Relaxed structures: amorphous C55Si19N16B10 at 3.083 g/cm³

A learned potential made each cell by melting and quenching, and DFT then relaxed it at 0 K.

A cell of the glass, at a fixed density (10 B, 55 C, 16 N and 19 Si atoms), relaxed in r2SCAN+rVV10:
100
Lattice="9.3681 0 0 0 9.3681 0 0 0 9.3681" pbc="T T T"
C 3.256 7.275 0.179
C 1.742 0.213 0.318
Si 3.84 3.226 0.307
B 6.856 8.507 0.326
N 4.61 4.749 0.373
N 9.095 4.814 0.65
Si 1.545 7.754 0.609
N 7.216 7.057 0.84
Si 4.347 8.866 0.81
C 2.126 3.595 0.929
Si 7.597 3.959 0.9
N 7.468 2.276 0.99
Si 3.794 5.912 1.187
N 5.999 9.302 1.295
C 1.325 1.065 1.373
C 1.584 2.444 1.671
C 4.382 2.262 1.759
Si 6.145 1.568 1.889
C 2.5 4.833 1.986
B 3.693 0.897 2.054
Si 6.473 6.303 2.161
C 1.071 7.004 2.186
N 6.935 4.635 2.314
N 4.805 6.554 2.384
C 1.433 5.707 2.511
C 0.779 0.418 2.632
C 9.257 7.448 2.872
C 9.055 8.834 2.876
C 1.202 2.701 2.996
C 4.11 3.135 2.977
N 3.392 0.607 3.38
C 3.018 4.13 3.353
C 0.646 1.566 3.504
B 7.186 3.804 3.46
C 6.347 2.454 3.618
C 8.43 6.572 3.618
Si 2.306 8.659 3.569
C 7.974 9.278 3.614
B 4.26 6.31 3.739
C 1.039 5.219 3.802
C 7.077 6.99 3.843
C 5.096 3.155 3.898
C 1.566 3.812 3.901
C 6.964 8.41 3.884
C 9.023 5.426 4.319
C 3.08 7.18 4.291
C 7.957 1.067 4.391
C 9.07 1.793 4.48
C 3.761 4.941 4.468
C 8.153 4.226 4.627
C 5.857 8.797 4.6
C 5.963 6.48 4.712
Si 3 1.339 4.892
C 6.743 1.694 4.9
B 1.919 6.281 4.876
C 4.831 4.039 5.049
C 5.211 7.616 5.003
C 5.668 0.683 5.129
C 9.056 3.031 5.247
N 2.038 9.275 5.254
C 1.136 3.466 5.351
C 9.061 6.22 5.604
C 3.887 7.604 5.568
B 5.852 5.191 5.667
C 2.962 5.285 5.795
C 0.838 7.075 5.823
C 4.512 0.951 5.902
C 7.321 4.668 5.922
B 0.928 8.649 5.923
C 2.084 2.484 6.051
B 3.415 8.976 6.141
Si 7.497 2.825 6.323
B 1.739 4.445 6.344
Si 3.704 3.45 6.41
C 8.014 5.898 6.422
B 3.792 6.448 6.725
N 0.207 0.059 6.862
C 5.266 5.957 7.05
Si 1.202 1.468 7.417
C 7.556 6.922 7.363
Si 1.457 6.553 7.534
Si 5.234 1.427 7.571
N 6.951 1.777 7.583
C 6.114 7.051 7.559
N 1.343 4.844 7.687
C 3.238 8.84 7.705
Si 8.705 8.359 7.903
C 4.494 3.043 7.975
C 3.036 7.335 7.995
Si 5.465 4.644 8.308
C 5.791 8.207 8.318
C 4.653 9.128 8.32
N 0.134 2.42 8.401
C 2.33 0.502 8.454
N 7.078 4.62 8.785
N 0.343 7.152 8.767
Si 8.039 1.565 8.91
Si 0.793 3.934 9.036
Si 8.134 6.043 9.132
N 8.106 9.259 9.184

A cell of the glass, at a fixed density (10 B, 55 C, 16 N and 19 Si atoms), relaxed in r2SCAN+rVV10:
100
Lattice="9.3681 0 0 0 9.3681 0 0 0 9.3681" pbc="T T T"
N 9.177 0.716 0.061
C 5.292 6.431 0.052
C 3.814 6.366 0.241
C 7.616 5.644 0.271
Si 7.524 0.116 0.358
C 3.803 1.141 0.439
C 4.023 9.084 0.375
N 6.989 1.736 0.451
Si 8.663 2.319 0.549
B 7.946 7.269 0.452
N 0.087 7.418 0.535
Si 2.932 4.859 0.706
N 1.745 2.734 0.938
B 2.551 1.563 1.345
C 4.789 3.126 1.295
C 4.622 6.962 1.355
C 4.486 8.405 1.456
N 1.444 5.301 1.553
N 7.381 8.36 1.624
C 4.153 1.868 1.663
Si 7.444 4.617 1.913
Si 0.774 6.826 1.917
C 5.759 3.724 2.168
C 8.77 3.237 2.273
Si 1.247 3.76 2.304
B 4.226 4.501 2.39
N 1.956 7.879 2.485
C 4.707 6.125 2.633
Si 1.857 0.253 2.72
C 4.599 9.097 2.696
C 4.472 1.099 2.801
Si 8.495 8.593 2.828
N 0.152 0.572 2.92
C 2.961 3.811 3.245
C 7.341 5.956 3.152
C 6.085 6.442 3.277
Si 8.711 1.899 3.615
Si 6.059 2.815 3.701
C 3.861 6.816 3.738
B 8.589 6.759 3.676
B 2.433 7.173 3.674
N 7.093 1.369 3.81
C 4.504 8.248 3.877
C 4.545 1.911 4.061
C 3.266 2.667 4.214
C 5.721 7.416 4.314
C 0.428 6.211 4.421
C 2.418 0.291 4.632
B 6.366 0.417 4.578
C 2.2 1.741 4.603
C 8.198 8.12 4.631
C 3.035 4.15 4.674
C 0.478 4.86 4.679
N 6.549 3.88 4.891
C 1.504 7.082 4.92
C 4.585 6.414 5.024
C 6.746 8.285 4.971
C 3.917 9.144 4.981
C 4.983 0.925 5.126
B 1.281 8.661 5.098
Si 8.185 4.279 5.231
B 4.279 4.894 5.294
N 8.916 2.529 5.393
C 9.119 8.821 5.442
C 1.702 4.33 5.497
Si 1.29 2.542 5.881
C 3.741 8.491 6.242
Si 1.714 5.96 6.385
C 4.259 7.091 6.389
C 6.597 8.076 6.409
C 5.24 1.444 6.519
N 4.52 4.32 6.598
Si 6.178 3.976 6.696
N 7.637 4.941 6.719
C 8.666 9.361 6.753
Si 8.207 1.923 6.914
C 6.414 2.142 7.109
C 5.583 7.355 7.071
C 3.279 6.373 7.28
C 7.564 8.507 7.262
N 1.557 1.699 7.415
C 3.628 9.259 7.391
C 4.275 1.204 7.455
B 3.541 4.865 7.505
N 0.514 6.135 7.599
Si 0.708 0.257 8.018
Si 8.61 5.053 8.127
C 9.03 3.258 8.348
C 5.87 7.386 8.425
N 2.653 4.232 8.462
Si 1.496 2.988 8.592
C 3.043 7.149 8.595
Si 1.137 7.418 8.573
C 7.165 8.092 8.588
C 3.582 8.514 8.56
C 4.305 1.908 8.691
B 6.339 2.424 8.717
C 5.896 4.03 8.74
C 4.861 3.131 9.183
C 6.215 5.27 9.309

A cell of the glass, at a fixed density (10 B, 55 C, 16 N and 19 Si atoms), relaxed in r2SCAN+rVV10:
100
Lattice="9.3681 0 0 0 9.3681 0 0 0 9.3681" pbc="T T T"
Si 7.06 8.896 0.029
C 1.9 0.075 0.193
C 2.067 7.986 0.161
Si 0.381 7.143 0.287
Si 5.75 2.006 0.359
N 4.781 5.994 0.501
Si 3.003 3.195 0.569
N 4.721 3.211 0.921
Si 5.077 7.592 1.044
N 6.959 0.974 1.079
N 7.161 5.087 1.153
Si 8.476 4.026 1.278
Si 5.474 4.666 1.288
N 6.689 7.814 1.359
B 1.593 0.667 1.542
C 2.685 7.328 1.473
C 0.435 1.618 1.7
N 1.995 4.209 1.84
B 0.775 4.959 1.763
C 0.487 6.547 2.005
Si 7.126 6.443 2.195
Si 8.167 1.283 2.343
C 3.86 7.904 2.272
N 7.758 2.957 2.506
C 1.747 7.031 2.499
C 2.711 0.759 2.575
Si 1.201 2.991 2.795
C 3.728 9.202 2.805
C 8.759 6.769 2.937
C 2.726 2.006 3.14
C 5.295 4.558 3.084
C 5.786 5.985 3.463
B 4.585 7.048 3.578
Si 6.613 3.456 3.662
C 2.036 6.732 3.83
B 8.206 8.056 3.762
C 4.588 0.088 3.905
C 8.596 0.177 3.895
C 4.172 3.988 3.858
C 3.813 2.487 3.999
C 3.332 6.247 4.037
C 4.903 1.49 4.125
C 8.999 6.601 4.309
C 6.156 1.878 4.378
N 0.551 3.562 4.455
C 3.401 4.886 4.489
C 4.948 8.287 4.524
B 6.816 5.866 4.602
C 0.584 0.355 4.681
C 0.944 6.442 4.818
N 7.25 4.525 4.865
C 7.779 7.123 4.934
Si 7.415 0.857 5.126
C 2.989 2.189 5.264
Si 1.06 2.086 5.397
B 1.1 4.882 5.395
C 1.387 8.891 5.445
Si 8.526 3.758 5.595
C 2.616 4.677 5.695
C 1.074 7.424 6.042
C 5.384 8.288 5.955
N 8.329 2.096 6.055
Si 2.88 0.511 6.162
C 2.973 3.286 6.34
C 7.719 7.648 6.336
C 6.826 8.906 6.303
C 3.081 5.9 6.469
N 0.125 4.751 6.607
C 5.453 6.9 6.604
C 4.513 5.863 6.788
C 4.422 9.154 6.776
C 2.256 6.914 6.907
C 9.164 7.511 6.922
C 4.334 3.371 6.995
C 6.76 6.668 7.021
C 1.72 2.704 7.109
C 5.043 4.621 7.172
C 5.211 2.38 7.345
B 8.884 5.905 7.542
C 6.637 0.289 7.632
C 5.173 0.884 7.56
C 7.276 5.546 7.628
C 2.154 1.348 7.664
Si 7.725 1.792 7.709
C 6.349 4.445 7.715
C 6.399 2.977 8.043
B 4.043 8.268 8.024
B 0.053 8.691 7.968
Si 0.993 4.179 8.177
C 2.804 7.416 8.233
C 1.048 0.531 8.326
N 0.39 5.766 8.734
N 2.639 4.471 8.826
C 4.577 0.779 9.005
B 3.005 1.251 9.059
Si 9.319 1.694 9.249
N 9.16 3.399 9.165
N 8.68 8.407 9.207
N 4.813 8.693 9.178
Si 3.168 5.982 9.357

A cell of the glass, at a fixed density (10 B, 55 C, 16 N and 19 Si atoms), relaxed in r2SCAN+rVV10:
100
Lattice="9.3681 0 0 0 9.3681 0 0 0 9.3681" pbc="T T T"
C 1.451 0.785 0.034
C 0.329 1.522 0.279
N 3.783 2.588 0.277
C 0.139 4.217 0.272
C 1.398 4.656 0.34
N 4.963 0.492 0.446
N 0.282 7.707 0.458
C 6.71 8.067 0.498
C 7.129 3.981 0.698
B 3.788 1.242 0.79
C 3.084 8.282 0.767
C 3.484 5.7 0.913
C 6.575 2.552 0.998
C 5.862 4.809 0.996
B 1.629 7.531 0.984
C 2.495 0.372 1.051
C 8.482 4.233 1.395
Si 8.169 7.454 1.438
Si 4.848 3.289 1.464
C 2.204 5.272 1.499
C 0.133 1.87 1.672
C 4.405 6.468 1.724
Si 5.876 8.924 1.924
C 5.618 5.901 2.018
C 4.103 7.876 1.996
C 8.815 2.952 2.173
C 8.474 5.63 2.173
C 1.59 6.529 2.216
C 2.025 0.457 2.423
B 6.377 2.249 2.481
C 0.831 1.004 2.656
N 3.654 2.82 2.719
N 7.641 8.641 2.677
C 0.342 6.092 2.765
N 5.732 0.999 2.923
Si 2.619 4.162 3.046
C 6.307 6.255 3.206
C 3.416 7.983 3.317
C 6.107 3.468 3.423
C 7.619 5.642 3.442
C 2.214 7.178 3.405
C 2.977 0.065 3.522
Si 4.238 1.445 3.61
Si 9.014 2.765 3.949
C 6.99 4.413 3.927
C 0.344 1.028 4.02
C 1.189 3.641 4.067
C 0.285 6.42 4.082
Si 8.17 9.316 4.224
N 5.764 6.953 4.278
C 3.584 4.975 4.464
Si 4.089 6.73 4.571
C 1.428 7.067 4.556
C 8.36 6.305 4.671
Si 4.912 3.704 4.81
C 2.534 0.235 4.903
C 1.307 0.748 5.117
N 4.519 2.037 5.23
C 7.98 7.756 5.234
B 6.365 7.937 5.153
C 1.669 3.516 5.336
C 8.089 2.864 5.513
B 7.17 4.27 5.482
C 7.604 1.398 5.606
B 2.576 4.683 5.604
N 5.532 9.015 5.738
C 8.278 5.379 5.905
Si 5.889 1.31 5.992
N 5.795 4.341 6.117
N 3.633 7.282 6.149
Si 3.869 8.943 6.091
Si 1.951 6.991 6.34
C 1.01 1.152 6.507
B 1.722 2.526 6.493
Si 9.265 3.906 6.514
C 7.971 7.586 6.674
N 1.98 5.342 6.768
C 7.97 6.22 7.037
Si 8.643 0.95 7.092
N 2.73 2.959 7.439
N 5.654 2.086 7.649
N 1.312 7.907 7.588
N 3.598 0.252 7.695
Si 5.964 3.911 7.704
C 8.17 8.596 7.736
Si 1.832 0.15 7.777
Si 3.946 1.988 8.054
Si 2.458 4.507 8.218
C 7.529 5.74 8.263
C 8.848 3.541 8.42
B 0.094 7.988 8.436
C 8.65 1.985 8.63
C 7.527 4.251 8.551
B 6.177 6.397 8.565
C 6.941 8.865 8.604
C 5.752 7.867 8.664
C 5.261 5.149 8.926
Si 6.579 1.285 9.072
C 3.846 5.28 9.056
B 4.352 8.67 9.052
